Relaxed crystal structures

NaTl2CrCl6 (P-3m1), relaxed in r2SCAN+U:
{"group": "P-3m1", "cell": {"a": 6.988, "c": 6.701}, "sites": [["Na", "1a", 0, 0, 0], ["Tl", "2d", "1/3", "2/3", 0.3458], ["Cr", "1b", 0, 0, 0.5], ["Cl", "6i", 0.1592, 0.8408, 0.7052]]}

TlTiCl3 (P-1), relaxed in r2SCAN+U:
{"group": "P-1", "cell": {"a": 6.286, "b": 7.023, "c": 7.026, "alpha": 60.51, "beta": 82.07, "gamma": 81.23}, "sites": [["Tl", "2i", 0.2287, 0.328, 0.3387], ["Ti", "1a", 0, 0, 0], ["Ti", "1d", 0.5, 0, 0], ["Cl", "2i", 0.2114, 0.3301, 0.8554], ["Cl", "2i", 0.2257, 0.8248, 0.3291], ["Cl", "2i", 0.3102, 0.8483, 0.8167]]}

Tl3Mo2Cl9 (R3m), relaxed in r2SCAN+U:
{"group": "R3m", "cell": {"a": 7.054, "c": 26.935}, "sites": [["Tl", "3a", 0, 0, 0], ["Tl", "3a", 0, 0, 0.1941], ["Tl", "3a", 0, 0, 0.4496], ["Mo", "3a", 0, 0, 0.5945], ["Mo", "3a", 0, 0, 0.713], ["Cl", "9b", 0.1621, 0.8379, 0.5436], ["Cl", "9b", 0.1677, 0.8323, 0.7608], ["Cl", "9b", 0.1721, 0.8279, 0.3207]]}

Tl3W2Cl9 (R3m), relaxed in r2SCAN+U:
{"group": "R3m", "cell": {"a": 7.067, "c": 26.657}, "sites": [["W", "3a", 0, 0, 0.0566], ["W", "3a", 0, 0, 0.9415], ["Tl", "3a", 0, 0, 0.344], ["Tl", "3a", 0, 0, 0.5395], ["Tl", "3a", 0, 0, 0.7946], ["Cl", "9b", 0.8365, 0.1635, -0.0008], ["Cl", "9b", 0.167, 0.833, 0.1053], ["Cl", "9b", 0.1615, 0.8385, 0.8896]]}

TlVMoCl6 (P3m1), relaxed in r2SCAN+U:
{"group": "P3m1", "cell": {"a": 7.051, "c": 6.128}, "sites": [["V", "1a", 0, 0, 0], ["Mo", "1a", 0, 0, 0.4953], ["Tl", "1b", "1/3", "2/3", 0.6802], ["Cl", "3d", 0.1605, 0.8395, 0.2506], ["Cl", "3d", 0.8412, 0.1588, 0.7462]]}

TlVWCl6 (P3m1), relaxed in r2SCAN+U:
{"group": "P3m1", "cell": {"a": 7.083, "c": 5.965}, "sites": [["V", "1a", 0, 0, 0], ["W", "1a", 0, 0, 0.4942], ["Tl", "1b", "1/3", "2/3", 0.6938], ["Cl", "3d", 0.1617, 0.8383, 0.2515], ["Cl", "3d", 0.8403, 0.1597, 0.7442]]}

TlVMoCl6 (P3m1), relaxed in r2SCAN+U:
{"group": "P3m1", "cell": {"a": 7.03, "c": 6.377}, "sites": [["V", "1a", 0, 0, 0], ["Mo", "1a", 0, 0, 0.4979], ["Tl", "1b", "1/3", "2/3", 0.6547], ["Cl", "3d", 0.1582, 0.8418, 0.2546], ["Cl", "3d", 0.8428, 0.1572, 0.7457]]}

TlMnCl3 (Pm-3m), relaxed in r2SCAN+U:
{"group": "Pm-3m", "cell": {"a": 5.028}, "sites": [["Tl", "1a", 0, 0, 0], ["Mn", "1b", 0.5, 0.5, 0.5], ["Cl", "3c", 0, 0.5, 0.5]]}
